Relaxed structures: Fm-3m Al(110) on R3m CsGeI3(11-20)

9 cells of Al(110) on 2 of CsGeI3(11-20), with [1-1-4] along [1-102]; the film is strained by +1.7% and −1.2% in the plane and −0.1% along its normal. The learned potential PET-MAD placed the film on the substrate, for up to three pairs of terminations. DFT then relaxed up to 6 Å on each side of the interface, with the rest of the substrate held and the rest of the film rigid, and the same atoms of each slab alone.

The interface (Al81Cs12Ge12I36), relaxed in r2SCAN+rVV10:
141
Lattice="0.2331 8.5009 0 -11.9106 0 0 0 0 51.2" pbc="T T F"
I -8.738 2.799 6.63
I -2.783 2.799 6.63
Ge -8.727 0.594 8.221
Ge -2.771 0.594 8.221
I -6.011 0.033 8.306
I -0.056 0.033 8.306
Cs -11.748 4.217 8.785
Cs -5.792 4.217 8.785
I -8.765 6.309 10.536
I -2.81 6.309 10.536
I -8.875 1.965 10.601
I -2.919 1.965 10.601
I -5.892 4.215 12.642
I 0.064 4.215 12.642
Ge -8.634 4.501 12.642
Ge -2.679 4.501 12.642
Cs -5.724 8.499 12.642
Cs 0.231 8.499 12.642
I -8.901 2.07 14.746
I -2.946 2.07 14.746
I -8.785 6.321 14.708
I -2.829 6.321 14.708
Ge -8.751 0.25 16.812
Ge -2.795 0.25 16.812
Cs -5.84 4.248 16.812
Cs 0.115 4.248 16.812
I -5.775 8.465 16.812
I 0.18 8.465 16.812
I -8.901 2.07 18.878
I -2.946 2.07 18.878
I -8.785 6.321 18.916
I -2.829 6.321 18.916
I -5.892 4.215 20.981
I 0.064 4.215 20.981
Ge -8.634 4.501 20.981
Ge -2.679 4.501 20.981
Cs -5.724 8.499 20.981
Cs 0.231 8.499 20.981
I -8.785 6.321 23.047
I -2.829 6.321 23.047
I -8.901 2.07 23.085
I -2.946 2.07 23.085
Ge -8.751 0.25 25.151
Ge -2.795 0.25 25.151
Cs -5.84 4.248 25.151
Cs 0.115 4.248 25.151
I -5.775 8.465 25.151
I 0.18 8.465 25.151
I -8.777 6.11 27.105
I -2.83 6.063 27.055
I -2.938 1.999 27.333
I -8.848 2.061 27.261
Cs -5.954 0.082 29.011
Cs -11.769 0.181 28.997
I -5.866 4.316 29.445
I 0.082 4.258 29.424
Ge -2.646 4.634 29.385
Ge -8.605 4.701 29.495
I -2.62 7.138 30.723
I -8.662 7.116 30.859
Al -10.698 0.941 33.428
Al -1.406 1.859 33.392
Al -4.03 2.8 33.384
Al -6.659 3.742 33.404
Al -9.267 4.644 33.403
Al 0.05 5.609 33.459
Al -2.583 6.579 33.465
Al -5.258 7.543 33.499
Al -7.849 8.487 33.451
Al -4.617 5.168 34.747
Al -3.436 0.435 34.763
Al -6.054 1.406 34.792
Al -8.672 2.327 34.804
Al -11.294 3.267 34.795
Al -2.001 4.218 34.756
Al -7.255 6.1 34.795
Al -9.868 7.049 34.798
Al -0.579 7.99 34.767
Al -10.704 0.913 36.23
Al -1.413 1.85 36.211
Al -4.026 2.809 36.203
Al -6.646 3.75 36.225
Al -9.268 4.678 36.229
Al 0.013 5.627 36.225
Al -5.226 7.533 36.236
Al -7.842 8.481 36.25
Al -2.6 6.573 36.259
Al -3.431 0.451 37.602
Al -6.045 1.393 37.612
Al -8.674 2.337 37.617
Al -11.302 3.269 37.608
Al -2.007 4.206 37.605
Al -4.633 5.15 37.602
Al -7.252 6.104 37.603
Al -9.868 7.051 37.603
Al -0.575 8.005 37.601
Al -10.7 0.913 39.05
Al -1.41 1.858 39.05
Al -4.031 2.802 39.05
Al -6.652 3.747 39.05
Al -9.273 4.691 39.05
Al 0.017 5.636 39.05
Al -2.604 6.58 39.05
Al -5.225 7.525 39.05
Al -7.846 8.469 39.05
Al -3.432 0.44 40.486
Al -6.052 1.384 40.486
Al -8.673 2.329 40.486
Al -11.294 3.273 40.486
Al -2.005 4.218 40.486
Al -4.625 5.162 40.486
Al -7.246 6.107 40.486
Al -9.867 7.051 40.486
Al -0.578 7.996 40.486
Al -10.695 0.912 41.851
Al -1.406 1.857 41.851
Al -4.027 2.801 41.851
Al -6.648 3.746 41.851
Al -9.268 4.69 41.851
Al 0.021 5.635 41.851
Al -2.6 6.58 41.851
Al -5.221 7.524 41.851
Al -7.841 8.469 41.851
Al -3.429 0.44 43.318
Al -6.05 1.384 43.318
Al -8.671 2.329 43.318
Al -11.292 3.273 43.318
Al -2.002 4.218 43.318
Al -4.623 5.162 43.318
Al -7.244 6.107 43.318
Al -9.865 7.051 43.318
Al -0.575 7.996 43.318
Al -10.695 0.91 44.624
Al -1.405 1.854 44.624
Al -4.026 2.799 44.624
Al -6.647 3.743 44.624
Al -9.268 4.688 44.624
Al 0.022 5.633 44.624
Al -2.599 6.577 44.624
Al -5.22 7.522 44.624
Al -7.841 8.466 44.624

The strained slab of Fm-3m Al(110) alone (Al81), relaxed in r2SCAN+rVV10:
81
Lattice="0.2331 8.5009 0 -11.9106 0 0 0 0 25.6" pbc="T T F"
Al -10.683 0.909 7.186
Al -1.394 1.853 7.186
Al -4.014 2.798 7.186
Al -6.635 3.742 7.186
Al -9.256 4.687 7.186
Al 0.034 5.632 7.187
Al -2.588 6.576 7.186
Al -5.208 7.521 7.186
Al -7.829 8.465 7.186
Al -3.418 0.437 8.535
Al -6.039 1.381 8.535
Al -8.66 2.326 8.535
Al -11.281 3.271 8.535
Al -1.991 4.215 8.535
Al -4.612 5.16 8.535
Al -7.233 6.104 8.535
Al -9.854 7.049 8.535
Al -0.564 7.993 8.535
Al -10.684 0.91 9.972
Al -1.395 1.854 9.972
Al -4.016 2.799 9.972
Al -6.636 3.743 9.972
Al -9.257 4.688 9.972
Al 0.032 5.632 9.972
Al -2.589 6.577 9.972
Al -5.21 7.521 9.972
Al -7.83 8.466 9.972
Al -3.42 0.438 11.346
Al -6.041 1.383 11.346
Al -8.662 2.327 11.346
Al -11.283 3.272 11.346
Al -1.993 4.216 11.346
Al -4.614 5.161 11.346
Al -7.235 6.105 11.346
Al -9.856 7.05 11.346
Al -0.566 7.994 11.346
Al -10.688 0.911 12.793
Al -1.398 1.856 12.793
Al -4.019 2.8 12.793
Al -6.64 3.745 12.793
Al -9.261 4.689 12.793
Al 0.029 5.634 12.793
Al -2.592 6.579 12.793
Al -5.213 7.523 12.793
Al -7.834 8.468 12.793
Al -3.42 0.438 14.23
Al -6.041 1.382 14.23
Al -8.662 2.327 14.23
Al -11.283 3.271 14.23
Al -1.993 4.216 14.23
Al -4.614 5.16 14.23
Al -7.235 6.105 14.23
Al -9.856 7.05 14.23
Al -0.566 7.994 14.23
Al -10.684 0.91 15.594
Al -1.394 1.855 15.594
Al -4.015 2.8 15.594
Al -6.636 3.744 15.594
Al -9.257 4.689 15.594
Al 0.033 5.633 15.594
Al -2.588 6.578 15.594
Al -5.209 7.522 15.594
Al -7.83 8.467 15.594
Al -3.417 0.438 17.062
Al -6.038 1.382 17.062
Al -8.659 2.327 17.062
Al -11.28 3.271 17.062
Al -1.99 4.216 17.062
Al -4.611 5.16 17.062
Al -7.232 6.105 17.062
Al -9.853 7.05 17.062
Al -0.563 7.994 17.062
Al -10.683 0.908 18.368
Al -1.394 1.853 18.368
Al -4.015 2.797 18.368
Al -6.636 3.742 18.368
Al -9.256 4.686 18.368
Al 0.033 5.631 18.368
Al -2.588 6.575 18.368
Al -5.209 7.52 18.368
Al -7.829 8.464 18.368
